Relaxed surfaces of Ir5Rh2Sn6Po2 (P-3m1)

Miller indices refer to the conventional cell with roughly a = 4.0 Å, c = 22.5 Å. A slab's termination, or an adsorbate's site, needn't be the most stable one. Unless it was free, the lattice is the bulk crystal's, which may come from another functional.

A (0001) slab (10 Ir, 4 Po, 4 Rh and 12 Sn atoms), relaxed in r2SCAN:
30
Lattice="3.9936 0 0 0 6.9171 0 0 0 34.1707" pbc="T T F"
Po 3.991 2.33 6.91
Po 1.994 5.765 7.339
Rh 3.991 0.252 8.609
Rh 1.994 3.249 8.555
Sn 3.991 4.605 9.871
Sn 1.994 1.152 10.283
Ir 1.994 3.598 11.427
Ir 3.991 6.759 11.462
Sn 3.991 2.302 12.712
Sn 1.994 5.773 13.001
Ir 1.994 3.371 14.229
Ir 3.991 0.096 14.278
Sn 3.991 4.606 15.565
Sn 1.994 1.162 15.772
Ir 1.994 3.545 17.057
Ir 3.991 6.84 17.091
Sn 3.991 2.305 18.377
Sn 1.994 5.778 18.583
Ir 3.991 0.096 19.919
Ir 1.994 3.371 19.87
Sn 3.991 4.611 21.147
Sn 1.994 1.165 21.437
Ir 1.994 3.625 22.687
Ir 3.991 6.786 22.722
Sn 3.991 2.315 23.865
Sn 1.994 5.779 24.277
Rh 1.994 3.215 25.539
Rh 3.991 0.218 25.593
Po 3.991 4.62 26.809
Po 1.994 1.137 27.238

A (0001) slab with H added as an adsorbate (1 H, 20 Ir, 8 Po, 8 Rh and 24 Sn atoms), relaxed in r2SCAN with the first 32 atoms held:
61
Lattice="3.9936 6.9171 0 -3.9936 6.9171 0 0 0 34.1707" pbc="T T F"
Po -0.003 2.33 5.66
Po -0.003 9.248 5.66
Po -2 5.765 6.089
Po 1.994 5.765 6.089
Rh -2 10.166 7.305
Rh 1.994 10.166 7.305
Rh -0.003 0.252 7.359
Rh -0.003 7.169 7.359
Sn -0.003 4.605 8.621
Sn -0.003 11.522 8.621
Sn -2 8.069 9.033
Sn 1.994 8.069 9.033
Ir -2 3.598 10.177
Ir 1.994 3.598 10.177
Ir -0.003 6.759 10.212
Ir -0.003 13.676 10.212
Sn -0.003 2.302 11.462
Sn -0.003 9.219 11.462
Sn -2 5.773 11.751
Sn 1.994 5.773 11.751
Ir -0.003 0.096 13.028
Ir -0.003 7.013 13.028
Ir -2 10.289 12.979
Ir 1.994 10.289 12.979
Sn -0.003 4.606 14.315
Sn -0.003 11.523 14.315
Sn -2 8.079 14.522
Sn 1.994 8.079 14.522
Ir -2 3.545 15.807
Ir 1.994 3.545 15.807
Ir -0.003 6.84 15.841
Ir -0.003 13.757 15.841
Sn -0.003 2.305 17.123
Sn -0.003 9.222 17.194
Sn -2.002 5.773 17.296
Sn 1.996 5.773 17.296
Ir -1.949 3.426 18.626
Ir 1.944 3.426 18.626
Ir -0.003 0.072 18.661
Ir -0.003 6.925 18.661
Sn -0.003 11.522 19.902
Sn -0.003 4.605 20.12
Sn -1.985 8.084 20.082
Sn 1.98 8.084 20.082
Ir -1.903 10.403 21.436
Ir 1.897 10.403 21.436
Ir -0.003 13.773 21.443
Ir -0.003 6.938 21.46
Sn -0.003 2.29 22.646
Sn -2.052 5.792 22.859
Sn 2.047 5.792 22.859
Sn -0.003 9.209 22.954
Rh -1.811 3.497 24.269
Rh 1.806 3.497 24.269
Rh -0.003 6.749 24.276
Rh -0.003 0.141 24.49
Po -0.003 11.434 25.572
Po -1.802 8.165 25.76
Po 1.797 8.165 25.76
Po -0.003 4.611 25.961
H -0.003 0.179 26.053

A (0001) slab with H added as an adsorbate (1 H, 20 Ir, 8 Po, 8 Rh and 24 Sn atoms), relaxed in r2SCAN with the first 32 atoms held:
61
Lattice="3.9936 6.9171 0 -3.9936 6.9171 0 0 0 34.1707" pbc="T T F"
Po -0.003 2.33 5.66
Po -0.003 9.248 5.66
Po -2 5.765 6.089
Po 1.994 5.765 6.089
Rh -2 10.166 7.305
Rh 1.994 10.166 7.305
Rh -0.003 0.252 7.359
Rh -0.003 7.169 7.359
Sn -0.003 4.605 8.621
Sn -0.003 11.522 8.621
Sn -2 8.069 9.033
Sn 1.994 8.069 9.033
Ir -2 3.598 10.177
Ir 1.994 3.598 10.177
Ir -0.003 6.759 10.212
Ir -0.003 13.676 10.212
Sn -0.003 2.302 11.462
Sn -0.003 9.219 11.462
Sn -2 5.773 11.751
Sn 1.994 5.773 11.751
Ir -0.003 0.096 13.028
Ir -0.003 7.013 13.028
Ir -2 10.289 12.979
Ir 1.994 10.289 12.979
Sn -0.003 4.606 14.315
Sn -0.003 11.523 14.315
Sn -2 8.079 14.522
Sn 1.994 8.079 14.522
Ir -2 3.545 15.807
Ir 1.994 3.545 15.807
Ir -0.003 6.84 15.841
Ir -0.003 13.757 15.841
Sn -0.003 2.312 17.127
Sn -0.003 9.233 17.211
Sn -1.994 5.769 17.287
Sn 1.989 5.769 17.287
Ir -0.003 0.06 18.625
Ir -1.936 3.445 18.645
Ir 1.931 3.445 18.645
Ir -0.003 6.923 18.662
Sn -0.003 11.516 19.907
Sn -2.002 8.078 20.041
Sn 1.996 8.078 20.041
Sn -0.003 4.634 20.183
Ir -0.003 13.746 21.397
Ir -0.003 7.028 21.476
Ir -1.891 10.366 21.468
Ir 1.885 10.366 21.468
Sn -0.003 2.272 22.606
Sn -1.982 5.778 22.788
Sn 1.976 5.778 22.788
Sn -0.003 9.265 23.082
Rh -0.003 0.033 24.174
Rh -0.003 6.795 24.345
Rh -1.722 3.619 24.394
Rh 1.716 3.619 24.394
H -0.003 3.272 24.453
Po -0.003 11.551 25.649
Po -2.03 8.102 25.686
Po 2.024 8.102 25.686
Po -0.003 4.846 26.196

A (0001) slab with O added as an adsorbate (20 Ir, 1 O, 8 Po, 8 Rh and 24 Sn atoms), relaxed in r2SCAN with the first 32 atoms held:
61
Lattice="3.9936 6.9171 0 -3.9936 6.9171 0 0 0 34.1707" pbc="T T F"
Po -0.003 2.33 5.66
Po -0.003 9.248 5.66
Po -2 5.765 6.089
Po 1.994 5.765 6.089
Rh -2 10.166 7.305
Rh 1.994 10.166 7.305
Rh -0.003 0.252 7.359
Rh -0.003 7.169 7.359
Sn -0.003 4.605 8.621
Sn -0.003 11.522 8.621
Sn -2 8.069 9.033
Sn 1.994 8.069 9.033
Ir -2 3.598 10.177
Ir 1.994 3.598 10.177
Ir -0.003 6.759 10.212
Ir -0.003 13.676 10.212
Sn -0.003 2.302 11.462
Sn -0.003 9.219 11.462
Sn -2 5.773 11.751
Sn 1.994 5.773 11.751
Ir -0.003 0.096 13.028
Ir -0.003 7.013 13.028
Ir -2 10.289 12.979
Ir 1.994 10.289 12.979
Sn -0.003 4.606 14.315
Sn -0.003 11.523 14.315
Sn -2 8.079 14.522
Sn 1.994 8.079 14.522
Ir -2 3.545 15.807
Ir 1.994 3.545 15.807
Ir -0.003 6.84 15.841
Ir -0.003 13.757 15.841
Sn -0.003 2.308 17.087
Sn -0.003 9.233 17.204
Sn -2.006 5.766 17.302
Sn 2 5.766 17.302
Ir -0.003 0.115 18.649
Ir -1.91 3.407 18.639
Ir 1.904 3.407 18.639
Ir -0.003 6.929 18.646
Sn -0.003 11.53 19.781
Sn -0.003 4.666 20.139
Sn -1.955 8.058 20.089
Sn 1.949 8.058 20.089
Ir -0.003 6.96 21.525
Ir -1.771 10.435 21.487
Ir 1.766 10.435 21.487
Ir -0.003 13.663 21.452
Sn -0.003 2.334 22.136
Sn -2.03 5.77 22.94
Sn 2.024 5.77 22.94
Sn -0.003 9.181 23.127
O -0.003 2.376 24.12
Rh -0.003 0.204 24.387
Rh -1.845 3.473 24.44
Rh 1.839 3.473 24.44
Rh -0.003 6.719 24.398
Po -0.003 11.604 25.549
Po -1.886 8.043 25.922
Po 1.881 8.043 25.922
Po -0.003 4.669 26.162

A (0001) slab with O added as an adsorbate (20 Ir, 1 O, 8 Po, 8 Rh and 24 Sn atoms), relaxed in r2SCAN with the first 32 atoms held:
61
Lattice="3.9936 6.9171 0 -3.9936 6.9171 0 0 0 34.1707" pbc="T T F"
Po -0.003 2.33 5.66
Po -0.003 9.248 5.66
Po -2 5.765 6.089
Po 1.994 5.765 6.089
Rh -2 10.166 7.305
Rh 1.994 10.166 7.305
Rh -0.003 0.252 7.359
Rh -0.003 7.169 7.359
Sn -0.003 4.605 8.621
Sn -0.003 11.522 8.621
Sn -2 8.069 9.033
Sn 1.994 8.069 9.033
Ir -2 3.598 10.177
Ir 1.994 3.598 10.177
Ir -0.003 6.759 10.212
Ir -0.003 13.676 10.212
Sn -0.003 2.302 11.462
Sn -0.003 9.219 11.462
Sn -2 5.773 11.751
Sn 1.994 5.773 11.751
Ir -0.003 0.096 13.028
Ir -0.003 7.013 13.028
Ir -2 10.289 12.979
Ir 1.994 10.289 12.979
Sn -0.003 4.606 14.315
Sn -0.003 11.523 14.315
Sn -2 8.079 14.522
Sn 1.994 8.079 14.522
Ir -2 3.545 15.807
Ir 1.994 3.545 15.807
Ir -0.003 6.84 15.841
Ir -0.003 13.757 15.841
Sn -0.004 9.229 17.12
Sn 0.002 2.305 17.211
Sn -2.001 5.773 17.261
Sn 1.995 5.764 17.331
Ir -0.056 6.998 18.643
Ir -1.94 10.312 18.645
Ir 1.934 10.378 18.627
Ir -3.954 6.917 18.669
Sn 0.006 4.621 19.881
Sn 1.996 8.079 19.964
Sn -2.011 8.065 20.185
Sn 0.005 11.529 20.159
Ir -1.833 3.411 21.448
Ir 0.108 6.837 21.444
Ir 1.876 3.523 21.457
Ir 3.881 6.97 21.501
Sn 0.025 9.241 22.594
Sn -2.007 5.783 22.662
Sn 0.005 2.305 23.04
Sn 1.978 5.738 23.002
Rh -0.179 7.082 24.268
Rh -1.8 10.232 24.313
Rh 1.761 10.568 24.314
Rh 0.073 13.687 24.343
Po 0.017 4.629 25.546
Po 2.003 8.12 25.542
Po -0.075 11.538 25.985
Po -1.505 8.336 26.213
O -3.286 7.326 26.267

A (0001) slab with O added as an adsorbate (20 Ir, 1 O, 8 Po, 8 Rh and 24 Sn atoms), relaxed in r2SCAN with the first 32 atoms held:
61
Lattice="3.9936 6.9171 0 -3.9936 6.9171 0 0 0 34.1707" pbc="T T F"
Po -0.003 2.33 5.66
Po -0.003 9.248 5.66
Po -2 5.765 6.089
Po 1.994 5.765 6.089
Rh -2 10.166 7.305
Rh 1.994 10.166 7.305
Rh -0.003 0.252 7.359
Rh -0.003 7.169 7.359
Sn -0.003 4.605 8.621
Sn -0.003 11.522 8.621
Sn -2 8.069 9.033
Sn 1.994 8.069 9.033
Ir -2 3.598 10.177
Ir 1.994 3.598 10.177
Ir -0.003 6.759 10.212
Ir -0.003 13.676 10.212
Sn -0.003 2.302 11.462
Sn -0.003 9.219 11.462
Sn -2 5.773 11.751
Sn 1.994 5.773 11.751
Ir -0.003 0.096 13.028
Ir -0.003 7.013 13.028
Ir -2 10.289 12.979
Ir 1.994 10.289 12.979
Sn -0.003 4.606 14.315
Sn -0.003 11.523 14.315
Sn -2 8.079 14.522
Sn 1.994 8.079 14.522
Ir -2 3.545 15.807
Ir 1.994 3.545 15.807
Ir -0.003 6.84 15.841
Ir -0.003 13.757 15.841
Sn -0.001 2.308 17.15
Sn -0.005 9.225 17.15
Sn -2 5.777 17.267
Sn 1.994 5.765 17.337
Ir -2 10.292 18.638
Ir 1.994 10.367 18.62
Ir -3.947 6.975 18.659
Ir -0.052 6.975 18.659
Sn 0.006 4.618 19.986
Sn 1.994 8.082 19.99
Sn -0.012 11.535 19.986
Sn -2 8.066 20.221
Ir 1.994 3.548 21.448
Ir 1.994 10.375 21.437
Ir 0.11 6.878 21.462
Ir 3.877 6.878 21.462
Sn -2 5.756 22.705
Sn -0.032 2.33 22.778
Sn 0.026 9.247 22.778
Sn 1.994 5.753 23.044
Rh -3.674 7.08 24.329
Rh -0.326 7.08 24.329
Rh -2 10.117 24.319
Rh -2 3.502 24.352
Po 1.994 7.952 25.581
Po 0.077 4.736 25.686
Po -0.083 11.653 25.686
Po -2 8.132 26.163
O -2 3.952 26.354

A (0001) slab (20 Ir, 8 Po, 8 Rh and 24 Sn atoms), relaxed in r2SCAN with the first 32 atoms held:
60
Lattice="3.9936 6.9171 0 -3.9936 6.9171 0 0 0 34.1707" pbc="T T F"
Po -0.003 2.33 5.66
Po -0.003 9.248 5.66
Po -2 5.765 6.089
Po 1.994 5.765 6.089
Rh -2 10.166 7.305
Rh 1.994 10.166 7.305
Rh -0.003 0.252 7.359
Rh -0.003 7.169 7.359
Sn -0.003 4.605 8.621
Sn -0.003 11.522 8.621
Sn -2 8.069 9.033
Sn 1.994 8.069 9.033
Ir -2 3.598 10.177
Ir 1.994 3.598 10.177
Ir -0.003 6.759 10.212
Ir -0.003 13.676 10.212
Sn -0.003 2.302 11.462
Sn -0.003 9.219 11.462
Sn -2 5.773 11.751
Sn 1.994 5.773 11.751
Ir -0.003 0.096 13.028
Ir -0.003 7.013 13.028
Ir -2 10.289 12.979
Ir 1.994 10.289 12.979
Sn -0.003 4.606 14.315
Sn -0.003 11.523 14.315
Sn -2 8.079 14.522
Sn 1.994 8.079 14.522
Ir -2 3.545 15.807
Ir 1.994 3.545 15.807
Ir -0.003 6.84 15.841
Ir -0.003 13.757 15.841
Sn -0.003 2.303 17.127
Sn -0.003 9.221 17.128
Sn -2 5.776 17.328
Sn 1.994 5.776 17.328
Ir -2 10.288 18.622
Ir 1.994 10.288 18.622
Ir -0.003 0.095 18.669
Ir -0.003 7.012 18.669
Sn -0.003 4.612 19.901
Sn -0.003 11.528 19.9
Sn -1.999 8.082 20.188
Sn 1.994 8.082 20.188
Ir -2 3.622 21.437
Ir 1.994 3.622 21.437
Ir -0.003 6.786 21.471
Ir -0.003 13.704 21.47
Sn -0.003 2.314 22.62
Sn -0.003 9.231 22.621
Sn -2 5.775 23.026
Sn 1.994 5.775 23.026
Rh -0.003 0.215 24.342
Rh -0.003 7.131 24.342
Rh -2.001 10.133 24.287
Rh 1.995 10.133 24.287
Po -0.003 4.621 25.559
Po -0.003 11.537 25.557
Po -1.999 8.051 25.986
Po 1.993 8.051 25.986
